Relaxed structures: P41212 Ti5Si4(101) on Pnma TiSi(001)

1 cell of Ti5Si4(101) on 4 of TiSi(001), with [010] along [100]; the film is strained by +4.7% and −2.7% in the plane and −0.3% along its normal. The learned potential PET-MAD placed the film on the substrate, for up to three pairs of terminations. DFT then relaxed up to 6 Å on each side of the interface, with the rest of the substrate held and the rest of the film rigid, and the same atoms of each slab alone.

The interface (72 Si and 80 Ti atoms), relaxed in r2SCAN+rVV10:
152
Lattice="0 6.4998 0 -14.5077 0 0 0 0 38.4" pbc="T T F"
Si -11.789 0.216 7.615
Si -8.162 0.216 7.615
Si -4.535 0.216 7.615
Si -0.908 0.216 7.615
Ti -13.604 1.908 7.713
Ti -9.977 1.908 7.713
Ti -6.35 1.908 7.713
Ti -2.723 1.908 7.713
Si -11.79 3.554 8.54
Si -8.163 3.554 8.54
Si -4.536 3.554 8.54
Si -0.909 3.554 8.54
Ti -13.603 5.382 8.775
Ti -9.976 5.382 8.775
Ti -6.349 5.382 8.775
Ti -2.722 5.382 8.775
Ti -11.789 1.163 10.063
Ti -8.162 1.163 10.063
Ti -4.535 1.163 10.063
Ti -0.908 1.163 10.063
Si -13.602 2.981 10.098
Si -9.975 2.981 10.098
Si -6.348 2.981 10.098
Si -2.721 2.981 10.098
Ti -11.788 4.403 11.223
Ti -8.161 4.403 11.223
Ti -4.534 4.403 11.223
Ti -0.907 4.403 11.223
Si -13.602 6.213 11.174
Si -9.975 6.213 11.174
Si -6.348 6.213 11.174
Si -2.721 6.213 11.174
Ti -13.601 2.107 12.511
Ti -9.974 2.107 12.511
Ti -6.347 2.107 12.511
Ti -2.72 2.107 12.511
Si -11.787 0.286 12.593
Si -8.161 0.286 12.593
Si -4.534 0.286 12.593
Si -0.907 0.286 12.593
Si -11.787 3.536 13.643
Si -8.161 3.536 13.643
Si -4.534 3.536 13.643
Si -0.907 3.536 13.643
Ti -2.723 5.349 13.682
Ti -13.589 5.351 13.708
Ti -9.969 5.353 13.745
Ti -6.362 5.358 13.738
Ti -11.733 1.129 15.007
Ti -8.178 1.12 15.04
Ti -4.595 1.159 15.009
Ti -0.895 1.18 14.98
Si -13.572 2.964 15.091
Si -6.38 2.976 15.077
Si -2.729 2.978 15.06
Si -9.971 2.96 15.156
Si -2.732 6.279 16.033
Ti -4.556 4.431 16.142
Ti -0.888 4.495 16.076
Si -13.573 6.267 16.085
Si -9.946 6.165 16.206
Si -6.401 6.185 16.187
Ti -11.791 4.359 16.34
Ti -8.173 4.297 16.397
Ti -6.389 2.081 17.434
Ti -2.796 2.067 17.406
Ti -13.548 2.09 17.477
Si -11.738 0.287 17.616
Si -4.601 0.247 17.699
Si -8.184 0.258 17.745
Si -0.891 0.349 17.735
Ti -9.984 2.07 17.675
Ti -2.677 5.077 18.224
Si -0.907 3.464 18.329
Si -4.558 3.483 18.523
Ti -13.531 5.374 18.494
Ti -9.935 5.137 18.784
Ti -6.433 5.238 18.759
Si -8.113 3.219 19.032
Si -11.875 3.408 18.977
Si -2.86 0.677 19.577
Ti -5.275 1.578 19.977
Si -14.071 3.564 20.143
Si -10.851 0.558 20.176
Ti -8.227 0.881 20.376
Ti -4.207 5.166 20.362
Ti -2.198 2.891 20.477
Ti -0.941 5.774 20.593
Ti -10.176 2.901 20.869
Ti -13.099 1.489 21.003
Ti -12.181 4.975 21.125
Ti -7.362 3.928 21.385
Si -9.609 5.375 21.432
Si -6.168 6.186 21.453
Si -4.429 3.123 21.849
Ti -3.526 0.623 22.039
Si -0.965 1.311 22.251
Si -2.624 4.721 22.256
Ti -0.172 3.772 22.548
Si -8.568 1.981 22.74
Si -13.758 6.165 22.71
Si -12.123 3.058 22.794
Ti -10.901 0.711 23.035
Ti -5.988 1.657 23.049
Ti -7.986 6.066 23.361
Ti -2.615 2.611 23.649
Ti -9.862 4.007 23.572
Ti -4.98 4.995 23.646
Si -7.25 3.61 24.007
Ti -13.79 1.71 24.201
Ti -1.6 5.992 24.229
Si -3.969 0.773 24.592
Ti -12.852 4.917 24.761
Si -11.433 2.617 25.039
Si -0.733 3.626 25.049
Si -10.077 5.883 25.146
Si -6.328 0.397 25.2
Ti -8.721 1.679 25.482
Si -3.132 4.019 25.636
Ti -5.434 2.719 26.033
Ti -7.768 4.979 25.985
Si -14.351 0.354 26.17
Ti -2.133 1.682 26.541
Ti -11.723 0.708 26.567
Ti -4.392 5.896 26.609
Ti -13.609 2.807 26.828
Ti -10.651 3.981 27.081
Ti -1.152 4.962 27.118
Si -13.016 5.229 27.403
Si -9.454 6.335 27.42
Si -7.805 2.978 27.529
Ti -6.879 0.569 27.694
Si -6.089 4.591 27.916
Si -4.406 1.426 28.089
Ti -3.555 3.83 28.24
Si -1.104 2.949 28.579
Si -2.647 6.31 28.574
Si -11.89 2.057 28.679
Ti -14.29 0.724 28.752
Ti -9.284 1.726 29.056
Ti -8.388 4.935 29.182
Ti -11.435 6.1 29.327
Ti -6.007 2.622 29.594
Ti -13.364 3.957 29.553
Ti -5.053 5.968 29.745
Si -10.65 3.764 29.797
Ti -2.849 1.832 30.133
Si -7.36 0.533 30.27
Ti -1.655 4.733 30.372
Si -0.444 2.342 30.77
Si -4.077 3.885 30.824
Si -13.854 6.02 30.852

The strained slab of P41212 Ti5Si4(101) alone (32 Si and 40 Ti atoms), relaxed in r2SCAN+rVV10:
72
Lattice="0 6.4998 0 -14.5077 0 0 0 0 25.6" pbc="T T F"
Si -2.935 0.659 7.009
Si -14.201 3.779 7.607
Ti -5.217 1.531 7.681
Ti -4.139 5.134 7.798
Si -10.916 0.521 8.066
Ti -2.03 2.771 8.159
Ti -1.039 5.878 8.287
Ti -8.184 0.819 8.472
Ti -13.196 1.688 8.704
Ti -10.231 2.818 8.7
Ti -12.263 4.955 8.827
Ti -7.241 3.817 9.147
Si -9.624 5.281 9.092
Si -6.015 6.138 9.2
Si -4.429 3.127 9.379
Ti -3.521 0.591 9.653
Si -2.65 4.703 9.832
Si -0.978 1.344 9.973
Ti -0.203 3.834 10.211
Si -13.735 6.235 10.367
Si -8.597 1.999 10.547
Si -12.147 3.099 10.513
Ti -5.964 1.671 10.722
Ti -10.932 0.732 10.799
Ti -7.979 6.047 11.04
Ti -2.664 2.655 11.308
Ti -9.873 4 11.319
Ti -4.939 4.952 11.34
Si -7.219 3.614 11.738
Ti -13.811 1.744 11.898
Ti -1.633 5.984 11.872
Si -3.955 0.774 12.25
Ti -12.875 4.948 12.437
Si -0.756 3.651 12.721
Si -11.467 2.644 12.758
Si -10.083 5.899 12.84
Si -6.333 0.412 12.894
Ti -8.727 1.695 13.176
Si -3.137 4.035 13.331
Ti -5.439 2.735 13.727
Ti -7.773 4.995 13.679
Si -14.356 0.37 13.864
Ti -2.138 1.698 14.235
Ti -11.728 0.724 14.261
Ti -4.398 5.912 14.303
Ti -13.615 2.823 14.522
Ti -10.657 3.997 14.775
Ti -1.158 4.978 14.812
Si -13.021 5.244 15.098
Si -9.459 6.35 15.115
Si -7.81 2.994 15.223
Ti -6.885 0.585 15.388
Si -6.095 4.607 15.61
Si -4.411 1.442 15.783
Ti -3.561 3.846 15.934
Si -1.109 2.965 16.273
Si -2.652 6.326 16.269
Ti -14.295 0.74 16.447
Si -11.895 2.073 16.374
Ti -9.29 1.742 16.75
Ti -8.394 4.951 16.877
Ti -11.44 6.116 17.021
Ti -13.37 3.973 17.247
Ti -6.012 2.638 17.288
Ti -5.058 5.984 17.44
Si -10.656 3.78 17.491
Ti -2.854 1.848 17.827
Si -7.366 0.548 17.965
Ti -1.66 4.748 18.066
Si -0.45 2.357 18.465
Si -4.083 3.901 18.518
Si -13.859 6.036 18.546

The interface (72 Si and 80 Ti atoms), relaxed in r2SCAN+rVV10:
152
Lattice="0 6.4998 0 -14.5077 0 0 0 0 38.4" pbc="T T F"
Si -11.789 0.216 7.547
Si -8.162 0.216 7.547
Si -4.535 0.216 7.547
Si -0.908 0.216 7.547
Ti -13.604 1.908 7.645
Ti -9.977 1.908 7.645
Ti -6.35 1.908 7.645
Ti -2.723 1.908 7.645
Si -11.79 3.554 8.472
Si -8.163 3.554 8.472
Si -4.536 3.554 8.472
Si -0.909 3.554 8.472
Ti -13.603 5.382 8.707
Ti -9.976 5.382 8.707
Ti -6.349 5.382 8.707
Ti -2.722 5.382 8.707
Ti -11.789 1.163 9.995
Ti -8.162 1.163 9.995
Ti -4.535 1.163 9.995
Ti -0.908 1.163 9.995
Si -13.602 2.981 10.029
Si -9.975 2.981 10.029
Si -6.348 2.981 10.029
Si -2.721 2.981 10.029
Si -13.602 6.213 11.106
Si -9.975 6.213 11.106
Si -6.348 6.213 11.106
Si -2.721 6.213 11.106
Ti -11.788 4.403 11.154
Ti -8.161 4.403 11.154
Ti -4.534 4.403 11.154
Ti -0.907 4.403 11.154
Ti -13.601 2.107 12.442
Ti -9.974 2.107 12.442
Ti -6.347 2.107 12.442
Ti -2.72 2.107 12.442
Si -11.787 0.286 12.525
Si -8.161 0.286 12.525
Si -4.534 0.286 12.525
Si -0.907 0.286 12.525
Si -11.787 3.536 13.575
Si -8.161 3.536 13.575
Si -4.534 3.536 13.575
Si -0.907 3.536 13.575
Ti -13.605 5.333 13.621
Ti -6.34 5.346 13.635
Ti -9.974 5.355 13.642
Ti -2.724 5.351 13.663
Ti -4.523 1.148 14.923
Ti -0.939 1.137 14.943
Ti -11.782 1.156 14.929
Ti -8.138 1.169 14.91
Si -9.955 2.974 14.985
Si -6.334 2.977 15.008
Si -13.62 2.953 15.064
Si -2.739 2.958 15.081
Si -13.613 6.174 15.983
Si -9.948 6.238 16.038
Si -6.315 6.24 16.001
Ti -11.751 4.367 16.091
Si -2.771 6.214 16.091
Ti -8.118 4.394 16.184
Ti -4.545 4.384 16.216
Ti -0.97 4.354 16.236
Ti -9.932 2.151 17.345
Si -0.95 0.286 17.428
Ti -6.276 2.131 17.404
Si -11.808 0.16 17.507
Si -8.106 0.381 17.468
Ti -13.568 2.041 17.52
Si -4.541 0.322 17.559
Ti -2.795 2.15 17.614
Ti -13.742 4.962 18.25
Ti -6.375 5.335 18.426
Ti -9.805 5.341 18.475
Si -11.667 3.614 18.595
Si -8.085 3.296 18.7
Si -4.621 3.578 18.786
Ti -2.699 5.627 18.938
Si -1.083 3.476 19.084
Si -11.006 1.426 19.51
Si -14.455 0.331 19.596
Ti -8.49 0.897 20.049
Si -4.096 1.302 20.148
Ti -12.119 5.81 20.233
Ti -13.307 2.621 20.273
Si -7.847 4.982 20.324
Ti -9.959 3.526 20.606
Ti -1.537 1.651 20.858
Ti -6.457 2.759 20.851
Ti -3.449 3.694 21.025
Ti -5.474 5.78 21.184
Ti -0.589 4.825 21.387
Si -2.919 6.152 21.574
Si -13.789 0.567 21.841
Si -12.178 4.014 22.004
Ti -11.295 1.482 22.08
Si -10.392 5.623 22.188
Si -8.717 2.216 22.376
Si -6.877 0.705 22.68
Ti -7.957 4.765 22.715
Si -5.42 3.938 22.898
Si -1.855 2.906 22.953
Ti -4.205 1.587 23.082
Ti -13.765 2.589 23.228
Ti -1.282 0.46 23.502
Ti -10.386 3.54 23.737
Ti -3.171 4.88 23.749
Ti -12.702 5.841 23.84
Si -0.519 4.54 24.114
Ti -9.434 0.379 24.307
Ti -7.102 2.621 24.322
Si -11.726 1.684 24.692
Ti -6.159 5.856 24.837
Si -8.54 4.564 25.141
Si -4.786 3.539 25.201
Si -3.347 0.294 25.267
Si -14.105 1.308 25.321
Ti -1.976 2.596 25.588
Si -10.903 4.93 25.757
Ti -13.207 3.631 26.149
Ti -1.033 5.888 26.095
Si -7.614 1.281 26.33
Ti -12.177 0.3 26.721
Ti -4.975 1.63 26.7
Ti -9.924 2.579 26.656
Ti -6.877 3.715 26.968
Ti -3.92 4.899 27.216
Ti -8.919 5.869 27.27
Si -2.691 0.75 27.51
Si -6.279 6.154 27.535
Si -1.081 3.885 27.633
Ti -0.151 1.475 27.807
Si -13.874 5.495 28.029
Si -12.203 2.33 28.204
Ti -11.347 4.732 28.352
Si -10.444 0.725 28.69
Si -8.89 3.827 28.675
Si -5.192 2.949 28.854
Ti -7.576 1.588 28.966
Ti -2.557 2.639 29.159
Ti -4.584 0.497 29.322
Ti -1.674 5.826 29.286
Ti -6.675 4.883 29.613
Ti -13.827 3.514 29.698
Ti -12.849 0.374 29.857
Si -3.954 4.666 29.956
Ti -10.645 2.743 30.241
Si -0.657 1.424 30.381
Ti -9.576 5.575 30.428
Si -8.275 3.368 30.906
Si -11.928 4.768 30.944

The strained slab of P41212 Ti5Si4(101) alone (32 Si and 40 Ti atoms), relaxed in r2SCAN+rVV10:
72
Lattice="0 6.4998 0 -14.5077 0 0 0 0 25.6" pbc="T T F"
Si -10.623 1.543 7.026
Si -14.301 0.097 7.095
Ti -12.975 2.292 7.585
Si -7.418 4.681 7.601
Ti -11.913 6.032 7.751
Si -4.174 1.427 8.079
Ti -9.733 3.657 8.153
Ti -8.749 0.283 8.299
Ti -1.432 1.582 8.415
Ti -6.443 2.591 8.721
Ti -3.521 3.742 8.69
Ti -5.516 5.864 8.853
Ti -0.524 4.871 9.082
Si -2.921 6.194 9.161
Si -13.71 0.565 9.326
Si -12.159 3.984 9.301
Ti -11.252 1.487 9.657
Si -10.391 5.598 9.806
Si -8.722 2.247 9.984
Ti -7.944 4.734 10.213
Si -6.981 0.641 10.391
Si -1.826 2.91 10.477
Si -5.399 3.997 10.529
Ti -13.692 2.602 10.726
Ti -4.177 1.645 10.817
Ti -1.222 0.462 11.051
Ti -10.425 3.564 11.286
Ti -3.123 4.882 11.335
Ti -12.668 5.829 11.35
Si -0.477 4.525 11.694
Ti -9.395 0.378 11.863
Ti -7.069 2.648 11.916
Si -11.695 1.676 12.251
Ti -6.126 5.846 12.45
Si -8.51 4.568 12.711
Si -3.317 0.298 12.838
Si -4.757 3.543 12.772
Si -14.076 1.311 12.892
Ti -1.946 2.6 13.158
Si -10.874 4.934 13.327
Ti -13.177 3.635 13.719
Ti -1.003 5.892 13.666
Si -7.584 1.284 13.9
Ti -9.894 2.583 14.226
Ti -12.147 0.303 14.291
Ti -4.945 1.633 14.27
Ti -6.847 3.719 14.539
Ti -3.891 4.902 14.786
Ti -8.889 5.872 14.84
Si -2.662 0.754 15.08
Si -6.249 6.157 15.105
Si -1.051 3.889 15.203
Ti -0.121 1.479 15.377
Si -13.845 5.498 15.599
Si -12.174 2.333 15.774
Ti -11.318 4.736 15.922
Si -8.86 3.831 16.245
Si -10.414 0.728 16.26
Si -5.162 2.952 16.424
Ti -7.546 1.592 16.536
Ti -2.527 2.643 16.729
Ti -4.554 0.5 16.892
Ti -1.644 5.83 16.856
Ti -6.646 4.887 17.183
Ti -13.797 3.518 17.268
Ti -12.82 0.378 17.428
Si -3.924 4.669 17.526
Ti -10.615 2.746 17.811
Si -0.627 1.428 17.951
Ti -9.546 5.579 17.998
Si -8.245 3.372 18.476
Si -11.899 4.771 18.514

The interface (72 Si and 80 Ti atoms), relaxed in r2SCAN+rVV10:
152
Lattice="0 6.4998 0 -14.5077 0 0 0 0 38.4" pbc="T T F"
Si -11.789 0.216 7.469
Si -8.162 0.216 7.469
Si -4.535 0.216 7.469
Si -0.908 0.216 7.469
Ti -13.604 1.908 7.567
Ti -9.977 1.908 7.567
Ti -6.35 1.908 7.567
Ti -2.723 1.908 7.567
Si -11.79 3.554 8.394
Si -8.163 3.554 8.394
Si -4.536 3.554 8.394
Si -0.909 3.554 8.394
Ti -13.603 5.382 8.629
Ti -9.976 5.382 8.629
Ti -6.349 5.382 8.629
Ti -2.722 5.382 8.629
Ti -11.789 1.163 9.917
Ti -8.162 1.163 9.917
Ti -4.535 1.163 9.917
Ti -0.908 1.163 9.917
Si -13.602 2.981 9.951
Si -9.975 2.981 9.951
Si -6.348 2.981 9.951
Si -2.721 2.981 9.951
Si -13.602 6.213 11.028
Si -9.975 6.213 11.028
Si -6.348 6.213 11.028
Si -2.721 6.213 11.028
Ti -11.788 4.403 11.076
Ti -8.161 4.403 11.076
Ti -4.534 4.403 11.076
Ti -0.907 4.403 11.076
Si -11.787 0.286 12.447
Si -8.161 0.286 12.447
Si -4.534 0.286 12.447
Si -0.907 0.286 12.447
Ti -13.601 2.107 12.364
Ti -9.974 2.107 12.364
Ti -6.347 2.107 12.364
Ti -2.72 2.107 12.364
Si -11.787 3.536 13.497
Si -8.161 3.536 13.497
Si -4.534 3.536 13.497
Si -0.907 3.536 13.497
Ti -6.351 5.34 13.569
Ti -13.596 5.351 13.56
Ti -9.978 5.359 13.594
Ti -2.716 5.361 13.576
Ti -8.186 1.133 14.825
Ti -11.811 1.155 14.845
Ti -0.896 1.185 14.844
Ti -4.511 1.134 14.868
Si -13.6 2.996 14.939
Si -2.697 2.975 14.92
Si -6.352 2.95 14.964
Si -10.006 2.958 14.986
Si -13.633 6.253 15.934
Ti -4.475 4.364 15.994
Si -6.337 6.172 15.957
Si -10.045 6.26 16.023
Si -2.661 6.253 15.998
Ti -11.831 4.419 16.127
Ti -8.23 4.383 16.086
Ti -0.872 4.402 16.145
Si -8.188 0.415 17.306
Ti -2.747 2.209 17.334
Si -11.896 0.313 17.428
Ti -5.869 2.001 17.382
Ti -13.527 2.22 17.366
Ti -10.25 2.155 17.447
Si -0.852 0.479 17.482
Si -4.51 6.457 17.549
Si -7.981 2.671 18.214
Ti -6.773 5.025 18.29
Ti -13.681 5.323 18.399
Ti -2.43 5.319 18.384
Si -4.496 3.908 18.547
Si -11.833 3.729 18.741
Si -0.883 3.286 18.779
Ti -10.071 6.114 19.022
Si -3.998 1.73 19.474
Si -7.395 0.526 19.613
Si -8.859 4.073 19.662
Si -11.515 1.67 20.211
Ti -6.265 2.906 20.192
Ti -5.035 6.087 20.18
Si -0.648 5.108 20.315
Ti -1.648 0.898 20.363
Ti -2.868 3.812 20.604
Ti -8.953 1.934 20.907
Ti -13.83 2.948 20.951
Ti -10.968 4.075 21.131
Ti -12.929 6.17 21.215
Ti -7.959 5.208 21.642
Si -10.384 0.011 21.68
Si -6.673 0.924 21.842
Si -5.128 4.322 21.978
Ti -4.219 1.807 22.088
Si -3.326 5.939 22.19
Si -1.662 2.541 22.428
Si -14.385 0.992 22.747
Ti -0.901 5.064 22.725
Si -12.88 4.291 22.946
Si -9.291 3.228 23.018
Ti -11.661 1.933 23.155
Ti -6.679 2.923 23.273
Ti -8.694 0.782 23.554
Ti -3.336 3.886 23.76
Ti -10.598 5.195 23.809
Ti -5.616 6.164 23.845
Si -7.941 4.844 24.223
Ti -2.348 0.697 24.309
Ti -0.038 2.947 24.362
Si -4.642 2.014 24.727
Ti -13.592 6.172 24.872
Si -12.225 3.865 25.244
Si -1.471 4.89 25.183
Si -10.785 0.62 25.31
Si -7.036 1.633 25.364
Ti -9.416 2.923 25.638
Si -3.833 5.258 25.8
Ti -8.468 6.21 26.148
Ti -6.139 3.96 26.192
Si -0.553 1.59 26.352
Ti -2.825 2.941 26.723
Ti -5.122 0.623 26.754
Ti -12.414 1.966 26.756
Ti -14.329 4.026 27.033
Ti -11.359 5.212 27.274
Ti -1.832 6.154 27.326
Si -13.705 6.466 27.536
Si -10.132 1.071 27.559
Si -8.515 4.21 27.691
Ti -7.585 1.802 27.853
Si -6.799 5.822 28.086
Si -5.129 2.671 28.235
Ti -4.253 5.067 28.407
Si -3.371 1.086 28.645
Si -1.764 4.138 28.879
Ti -0.555 1.792 28.95
Si -12.681 3.258 28.964
Ti -9.993 2.955 29.215
Ti -9.11 6.153 29.342
Ti -12.048 0.806 29.357
Ti -14.12 5.302 29.63
Ti -6.725 3.846 29.76
Ti -5.733 0.714 29.897
Si -11.399 4.984 30.012
Ti -3.571 3.056 30.245
Si -8.066 1.751 30.426
Ti -2.514 6.072 30.382
Si -4.774 5.102 31.023

The strained slab of P41212 Ti5Si4(101) alone (32 Si and 40 Ti atoms), relaxed in r2SCAN+rVV10:
72
Lattice="0 6.4998 0 -14.5077 0 0 0 0 25.6" pbc="T T F"
Si -3.648 1.908 7.019
Si -7.316 0.366 7.115
Si -8.342 4.007 7.072
Ti -6.074 2.71 7.522
Si -0.403 5.05 7.595
Ti -4.89 6.363 7.721
Si -11.658 1.785 8.084
Ti -2.706 3.997 8.136
Ti -1.756 0.646 8.271
Ti -8.934 1.96 8.357
Ti -10.861 4.096 8.587
Ti -13.915 2.956 8.687
Ti -12.971 6.193 8.829
Ti -8.018 5.231 9.149
Si -10.419 0.065 9.201
Si -6.677 0.93 9.303
Si -5.118 4.325 9.298
Ti -4.227 1.837 9.641
Si -3.358 5.941 9.791
Si -1.684 2.594 9.972
Ti -0.898 5.079 10.199
Si -14.447 0.99 10.352
Si -9.279 3.237 10.512
Si -12.833 4.325 10.492
Ti -11.629 1.975 10.808
Ti -6.623 2.953 10.758
Ti -8.676 0.801 11.056
Ti -3.382 3.912 11.277
Ti -10.567 5.219 11.332
Ti -5.627 6.186 11.341
Si -7.927 4.851 11.737
Ti -2.341 0.719 11.842
Ti -0.018 2.989 11.901
Si -4.639 2.019 12.248
Ti -13.582 6.178 12.411
Si -1.459 4.91 12.705
Si -10.774 0.64 12.831
Si -12.213 3.885 12.765
Si -7.024 1.654 12.885
Ti -9.405 2.943 13.159
Si -3.821 5.279 13.321
Ti -6.127 3.98 13.713
Ti -8.456 6.23 13.669
Si -0.541 1.611 13.873
Ti -2.814 2.962 14.244
Ti -5.111 0.643 14.275
Ti -12.403 1.987 14.277
Ti -14.317 4.047 14.555
Ti -11.347 5.232 14.795
Ti -1.82 6.175 14.847
Si -10.12 1.091 15.08
Si -13.693 6.486 15.057
Si -8.504 4.23 15.212
Ti -7.573 1.823 15.374
Si -6.788 5.843 15.607
Si -5.117 2.691 15.756
Ti -4.241 5.088 15.928
Si -3.36 1.107 16.166
Si -1.753 4.159 16.4
Ti -0.544 1.812 16.471
Si -12.669 3.279 16.485
Ti -9.981 2.975 16.736
Ti -12.036 0.827 16.878
Ti -9.099 6.173 16.863
Ti -14.108 5.322 17.151
Ti -6.713 3.867 17.281
Ti -5.722 0.735 17.418
Si -11.387 5.005 17.533
Ti -3.559 3.076 17.766
Si -8.055 1.772 17.947
Ti -2.503 6.092 17.903
Si -4.763 5.122 18.544
